Relaxed structures: C2/m As2Te3(001) on Fm-3m MgSe(100)

3 cells of As2Te3(001) on 6 of MgSe(100), with [1-10] along [011]; the film is strained by +3.3% and −2.4% in the plane and −0.2% along its normal. The learned potential PET-MAD placed the film on the substrate, for up to three pairs of terminations. DFT then relaxed up to 6 Å on each side of the interface, with the rest of the substrate held and the rest of the film rigid, and the same atoms of each slab alone.

The strained slab of C2/m As2Te3(001) alone (36 As and 54 Te atoms), relaxed in r2SCAN+rVV10:
90
Lattice="-7.7089 0 0 -3.8544 -11.5633 0 0 0 43.2" pbc="T T F"
As -5.909 -11.357 7.396
As -4.624 -7.503 7.396
As -3.339 -3.649 7.395
Te -9.99 -8.239 8.235
Te -8.705 -4.386 8.234
Te -7.421 -0.531 8.236
Te -6.256 -9.097 8.859
Te -4.97 -5.243 8.858
Te -3.686 -1.389 8.859
As -3.665 -9.895 10.177
As -2.381 -6.041 10.177
As -1.096 -2.187 10.177
Te -9.02 -10.628 11.33
Te -7.736 -6.774 11.33
Te -6.45 -2.92 11.33
Te -5.288 -11.493 11.887
Te -4.003 -7.638 11.888
Te -2.719 -3.784 11.888
As -9.332 -8.391 13.034
As -8.047 -4.537 13.034
As -6.762 -0.682 13.034
Te -6.782 -9.079 14.504
Te -5.497 -5.224 14.504
Te -4.213 -1.37 14.504
Te -10.805 -10.005 14.955
Te -9.52 -6.151 14.955
Te -8.235 -2.296 14.955
As -8.472 -10.693 15.979
As -7.187 -6.838 15.979
As -5.902 -2.984 15.979
As -3.826 -7.747 17.246
As -2.541 -3.893 17.246
As -1.256 -0.038 17.246
Te -9.2 -8.433 18.277
Te -7.915 -4.579 18.277
Te -6.63 -0.724 18.277
Te -5.503 -9.355 18.732
Te -4.218 -5.501 18.732
Te -2.934 -1.646 18.732
As -10.668 -10.065 20.19
As -9.383 -6.21 20.19
As -8.099 -2.356 20.19
Te -8.244 -10.794 21.283
Te -6.96 -6.939 21.283
Te -5.675 -3.085 21.283
Te -3.26 -7.865 21.918
Te -1.976 -4.011 21.918
Te -0.691 -0.156 21.918
As -8.551 -8.604 23.004
As -7.266 -4.75 23.004
As -5.981 -0.895 23.004
Te -6.001 -9.291 24.475
Te -4.716 -5.437 24.475
Te -3.432 -1.583 24.475
Te -10.024 -10.218 24.925
Te -8.739 -6.364 24.925
Te -7.454 -2.51 24.925
As -7.691 -10.906 25.95
As -6.406 -7.051 25.95
As -5.121 -3.197 25.95
As -3.045 -7.96 27.217
As -1.76 -4.106 27.217
As -0.475 -0.251 27.217
Te -8.419 -8.646 28.247
Te -7.134 -4.792 28.247
Te -5.849 -0.937 28.247
Te -4.722 -9.568 28.702
Te -3.437 -5.713 28.702
Te -2.153 -1.859 28.702
As -9.887 -10.277 30.161
As -8.602 -6.423 30.161
As -7.318 -2.569 30.161
Te -7.473 -10.989 31.275
Te -6.188 -7.135 31.275
Te -4.903 -3.28 31.275
Te -10.186 -8.048 31.9
Te -8.901 -4.194 31.9
Te -7.616 -0.339 31.9
As -7.792 -8.764 33.012
As -6.508 -4.91 33.012
As -5.223 -1.056 33.012
Te -5.188 -9.547 34.402
Te -3.903 -5.693 34.402
Te -2.618 -1.838 34.402
Te -9.18 -10.397 34.969
Te -7.895 -6.542 34.969
Te -6.611 -2.688 34.969
As -6.844 -11.146 35.824
As -5.559 -7.292 35.824
As -4.274 -3.437 35.824
